Relaxed crystal structures

CdZnP4 (P41), relaxed in r2SCAN+rVV10:
{"group": "P4_1", "cell": {"a": 5.168, "c": 19.028}, "sites": [["Cd", "4a", 0.6301, 0.6342, 0.049], ["Zn", "4a", 0.1287, 0.1732, 0.9511], ["P", "4a", 0.9903, 0.4711, 0.1288], ["P", "4a", -0.0103, 0.5387, 0.8812], ["P", "4a", 0.2817, 0.2878, 0.0641], ["P", "4a", 0.7998, 0.8457, 0.9398]]}

CdZn2Cl5 (C2/m), relaxed in r2SCAN+rVV10:
{"group": "C2/m", "cell": {"a": 18.981, "b": 3.687, "c": 11.12, "beta": 93.15}, "sites": [["Cd", "4i", 0.9535, 0, 0.0836], ["Zn", "4i", 0.759, 0, 0.2471], ["Zn", "4i", 0.5733, 0, 0.343], ["Cl", "4i", 0.8194, 0, 0.0807], ["Cl", "4i", 0.6409, 0, 0.1818], ["Cl", "4i", 0.4592, 0, 0.2645], ["Cl", "4i", 0.2768, 0, 0.3652], ["Cl", "4i", 0.0914, 0, 0.4598]]}

CdZn2I5 (C2/m), relaxed in r2SCAN+rVV10:
{"group": "C2/m", "cell": {"a": 21.45, "b": 4.166, "c": 12.912, "beta": 91.3}, "sites": [["Cd", "4i", 0.9622, 0, 0.0819], ["Zn", "4i", 0.763, 0, 0.2465], ["Zn", "4i", 0.5761, 0, 0.3356], ["I", "4i", 0.8255, 0, 0.0786], ["I", "4i", 0.6458, 0, 0.1758], ["I", "4i", 0.4622, 0, 0.2534], ["I", "4i", 0.2807, 0, 0.3672], ["I", "4i", 0.0915, 0, 0.4566]]}

Cd2Zn5Cl12 (Cm), relaxed in r2SCAN+rVV10:
{"group": "Cm", "cell": {"a": 47.923, "b": 3.656, "c": 5.389, "beta": 96.49}, "sites": [["Cd", "2a", 0.0271, 0, 0.204], ["Cd", "2a", 0.9901, 0, 0.8037], ["Zn", "2a", 0.1118, 0, 0.3778], ["Zn", "2a", 0.1885, 0, 0.4712], ["Zn", "2a", 0.2651, 0, 0.5576], ["Zn", "2a", 0.3416, 0, 0.6405], ["Zn", "2a", 0.4184, 0, 0.7133], ["Cl", "2a", 0.0762, 0, 0.0711], ["Cl", "2a", 0.1516, 0, 0.1748], ["Cl", "2a", 0.2279, 0, 0.2632], ["Cl", "2a", 0.3044, 0, 0.3477], ["Cl", "2a", 0.3806, 0, 0.427], ["Cl", "2a", 0.458, 0, 0.5147], ["Cl", "2a", 0.5315, 0, 0.5441], ["Cl", "2a", 0.6125, 0, 0.6288], ["Cl", "2a", 0.6902, 0, 0.7237], ["Cl", "2a", 0.7671, 0, 0.8104], ["Cl", "2a", 0.844, 0, 0.8933], ["Cl", "2a", 0.9217, 0, 0.9698]]}

Cd2Zn5Cl12 (P1), relaxed in r2SCAN+rVV10:
{"group": "P1", "cell": {"a": 5.473, "b": 3.638, "c": 23.635, "alpha": 89.39, "beta": 96.27, "gamma": 90.39}, "sites": [["Cd", "1a", 0.298, 0.295, 0.9376], ["Cd", "1a", -0.0024, 0.9413, 0.0013], ["Zn", "1a", 0.3071, 0.4329, 0.7667], ["Zn", "1a", 0.2505, 0.4438, 0.6116], ["Zn", "1a", 0.1868, 0.4529, 0.4568], ["Zn", "1a", 0.1185, 0.4633, 0.3019], ["Zn", "1a", 0.0381, 0.4807, 0.1466], ["Cl", "1a", 0.0734, 0.4254, 0.8388], ["Cl", "1a", 0.0289, 0.4383, 0.6861], ["Cl", "1a", 0.9679, 0.4474, 0.5318], ["Cl", "1a", 0.9021, 0.4569, 0.3774], ["Cl", "1a", 0.8303, 0.4688, 0.2233], ["Cl", "1a", 0.7623, 0.4996, 0.0672], ["Cl", "1a", 0.6245, 0.7832, 0.9214], ["Cl", "1a", 0.5548, 0.9357, 0.7649], ["Cl", "1a", 0.4979, 0.9466, 0.6082], ["Cl", "1a", 0.4337, 0.9558, 0.4526], ["Cl", "1a", 0.3647, 0.9662, 0.2969], ["Cl", "1a", 0.2863, 0.9842, 0.1398]]}

Cd2Zn5I12 (P21/m), relaxed in r2SCAN+rVV10:
{"group": "P2_1/m", "cell": {"a": 25.523, "b": 4.161, "c": 12.962, "beta": 93.96}, "sites": [["Cd", "2e", 0.4029, 0.25, 0.9825], ["Cd", "2e", 0.4663, 0.25, 0.8262], ["Zn", "2e", 0.2374, 0.25, 0.1288], ["Zn", "2e", 0.0802, 0.25, 0.2108], ["Zn", "2e", 0.9261, 0.25, 0.2912], ["Zn", "2e", 0.7731, 0.25, 0.3696], ["Zn", "2e", 0.6171, 0.25, 0.4402], ["I", "2e", 0.2893, 0.25, 0.9638], ["I", "2e", 0.1386, 0.25, 0.0533], ["I", "2e", 0.9829, 0.25, 0.1312], ["I", "2e", 0.8293, 0.25, 0.2105], ["I", "2e", 0.676, 0.25, 0.2857], ["I", "2e", 0.5226, 0.25, 0.3435], ["I", "2e", 0.4162, 0.75, 0.1457], ["I", "2e", 0.259, 0.75, 0.248], ["I", "2e", 0.0999, 0.75, 0.3301], ["I", "2e", 0.9443, 0.75, 0.411], ["I", "2e", 0.7876, 0.75, 0.4908], ["I", "2e", 0.6283, 0.75, 0.5627]]}

Cd2Zn3I8 (P21/m), relaxed in r2SCAN+rVV10:
{"group": "P2_1/m", "cell": {"a": 17.626, "b": 4.171, "c": 12.86, "beta": 92.67}, "sites": [["Cd", "2e", 0.6401, 0.25, 0.0048], ["Cd", "2e", 0.5486, 0.25, 0.8329], ["Zn", "2e", 0.8772, 0.25, 0.1909], ["Zn", "2e", 0.1026, 0.25, 0.3081], ["Zn", "2e", 0.3294, 0.25, 0.4146], ["I", "2e", 0.8042, 0.25, 0.0117], ["I", "2e", 0.0195, 0.25, 0.1369], ["I", "2e", 0.2433, 0.25, 0.2464], ["I", "2e", 0.4665, 0.25, 0.3401], ["I", "2e", 0.6212, 0.75, 0.1661], ["I", "2e", 0.8475, 0.75, 0.3061], ["I", "2e", 0.0811, 0.75, 0.4262], ["I", "2e", 0.3138, 0.75, 0.5351]]}

Cd2Zn3I8 (P21/m), relaxed in r2SCANh:
{"group": "P2_1/m", "cell": {"a": 17.889, "b": 4.211, "c": 13.504, "beta": 93.33}, "sites": [["Cd", "2e", 0.6401, 0.25, 0.0093], ["Cd", "2e", 0.5515, 0.25, 0.8424], ["Zn", "2e", 0.8724, 0.25, 0.193], ["Zn", "2e", 0.0981, 0.25, 0.307], ["Zn", "2e", 0.3277, 0.25, 0.3978], ["I", "2e", 0.8019, 0.25, 0.0195], ["I", "2e", 0.0135, 0.25, 0.1441], ["I", "2e", 0.2353, 0.25, 0.243], ["I", "2e", 0.4612, 0.25, 0.3214], ["I", "2e", 0.6166, 0.75, 0.1601], ["I", "2e", 0.8431, 0.75, 0.3021], ["I", "2e", 0.0797, 0.75, 0.4198], ["I", "2e", 0.3185, 0.75, 0.5135]]}

CdZn3I6 (P21/m), relaxed in r2SCAN+rVV10:
{"group": "P2_1/m", "cell": {"a": 13.705, "b": 4.145, "c": 12.741, "beta": 99.17}, "sites": [["Zn", "2e", 0.6819, 0.25, 0.036], ["Cd", "2e", 0.5798, 0.25, 0.8527], ["Zn", "2e", 0.9774, 0.25, 0.2473], ["Zn", "2e", 0.2796, 0.25, 0.39], ["I", "2e", 0.8798, 0.25, 0.057], ["I", "2e", 0.1619, 0.25, 0.2107], ["I", "2e", 0.4537, 0.25, 0.3264], ["I", "2e", 0.6493, 0.75, 0.1691], ["I", "2e", 0.9464, 0.75, 0.3625], ["I", "2e", 0.2624, 0.75, 0.5108]]}

Cd3Zn7Cl16 (Pm), relaxed in r2SCAN+rVV10:
{"group": "Pm", "cell": {"a": 15.477, "b": 3.677, "c": 11.044, "beta": 91.47}, "sites": [["Cd", "1a", 0.644, 0, 0.012], ["Cd", "1a", 0.5361, 0, 0.824], ["Cd", "1b", 0.4514, 0.5, 0.1518], ["Zn", "1b", 0.3492, 0.5, 0.9714], ["Zn", "1a", 0.8796, 0, 0.1875], ["Zn", "1a", 0.1026, 0, 0.3099], ["Zn", "1a", 0.3305, 0, 0.4212], ["Zn", "1b", 0.1211, 0.5, 0.8084], ["Zn", "1b", 0.8949, 0.5, 0.6909], ["Zn", "1b", 0.6673, 0.5, 0.5715], ["Cl", "1a", 0.8076, 0, 0.0092], ["Cl", "1a", 0.0224, 0, 0.1374], ["Cl", "1a", 0.2435, 0, 0.2526], ["Cl", "1a", 0.4634, 0, 0.3375], ["Cl", "1b", 0.6238, 0.5, 0.1788], ["Cl", "1b", 0.8516, 0.5, 0.3019], ["Cl", "1b", 0.0799, 0.5, 0.4257], ["Cl", "1b", 0.3106, 0.5, 0.5374], ["Cl", "1b", 0.1995, 0.5, 0.9833], ["Cl", "1b", 0.9788, 0.5, 0.8604], ["Cl", "1b", 0.7518, 0.5, 0.7428], ["Cl", "1b", 0.5289, 0.5, 0.643], ["Cl", "1a", 0.3643, 0, 0.8267], ["Cl", "1a", 0.1467, 0, 0.6932], ["Cl", "1a", 0.9161, 0, 0.5744], ["Cl", "1a", 0.6866, 0, 0.4564]]}

Cd3Zn7Cl16 (P21/m), relaxed in r2SCAN+rVV10:
{"group": "P2_1/m", "cell": {"a": 30.959, "b": 3.674, "c": 11.028, "beta": 91.96}, "sites": [["Cd", "2e", 0.483, 0.25, 0.1933], ["Cd", "2e", 0.4342, 0.25, 0.9929], ["Cd", "2e", 0.3923, 0.75, 0.3393], ["Zn", "2e", 0.3418, 0.75, 0.1558], ["Zn", "2e", 0.3346, 0.25, 0.6074], ["Zn", "2e", 0.2208, 0.25, 0.4915], ["Zn", "2e", 0.1102, 0.25, 0.3702], ["Zn", "2e", 0.999, 0.25, 0.2484], ["Zn", "2e", 0.8866, 0.25, 0.1281], ["Zn", "2e", 0.7731, 0.25, 0.007], ["Cl", "2e", 0.4801, 0.75, 0.36], ["Cl", "2e", 0.3486, 0.25, 1.0117], ["Cl", "2e", 0.5679, 0.25, 0.1791], ["Cl", "2e", 0.401, 0.25, 0.5242], ["Cl", "2e", 0.2912, 0.25, 0.4365], ["Cl", "2e", 0.1806, 0.25, 0.3169], ["Cl", "2e", 0.0694, 0.25, 0.1956], ["Cl", "2e", 0.9572, 0.25, 0.0753], ["Cl", "2e", 0.8442, 0.25, 0.9564], ["Cl", "2e", 0.733, 0.25, 0.8321], ["Cl", "2e", 0.3232, 0.75, 0.7223], ["Cl", "2e", 0.2089, 0.75, 0.6066], ["Cl", "2e", 0.0967, 0.75, 0.4843], ["Cl", "2e", 0.9853, 0.75, 0.3624], ["Cl", "2e", 0.8732, 0.75, 0.2424], ["Cl", "2e", 0.7599, 0.75, 0.122]]}

Cd3Zn7Cl16 (P-1), relaxed in r2SCAN+rVV10:
{"group": "P-1", "cell": {"a": 15.477, "b": 7.355, "c": 11.044, "alpha": 90.08, "beta": 91.4, "gamma": 90.26}, "sites": [["Cd", "2i", 0.6483, 0.1253, 0.0079], ["Cd", "2i", 0.5351, 0.1256, 0.8266], ["Cd", "2i", 0.5486, 0.6256, 0.8486], ["Zn", "2i", 0.6475, 0.6238, 0.0336], ["Zn", "2i", 0.8819, 0.1248, 0.1909], ["Zn", "2i", 0.8767, 0.6241, 0.1895], ["Zn", "2i", 0.1057, 0.1257, 0.3107], ["Zn", "2i", 0.1025, 0.6254, 0.3082], ["Zn", "2i", 0.3332, 0.1266, 0.4244], ["Zn", "2i", 0.3309, 0.6252, 0.4238], ["Cl", "2i", 0.6262, 0.3829, 0.1749], ["Cl", "2i", 0.6345, 0.8674, 0.1777], ["Cl", "2i", 0.8113, 0.1247, 0.0114], ["Cl", "2i", 0.7972, 0.6229, 0.0157], ["Cl", "2i", 0.0242, 0.1268, 0.1395], ["Cl", "2i", 0.0194, 0.6241, 0.138], ["Cl", "2i", 0.2473, 0.1265, 0.2546], ["Cl", "2i", 0.2449, 0.6258, 0.2541], ["Cl", "2i", 0.4687, 0.1331, 0.3461], ["Cl", "2i", 0.4665, 0.6182, 0.3464], ["Cl", "2i", 0.8514, 0.3738, 0.3047], ["Cl", "2i", 0.8536, 0.875, 0.3051], ["Cl", "2i", 0.0819, 0.3761, 0.4257], ["Cl", "2i", 0.0824, 0.8751, 0.4255], ["Cl", "2i", 0.3114, 0.3757, 0.5401], ["Cl", "2i", 0.3131, 0.8762, 0.5394]]}
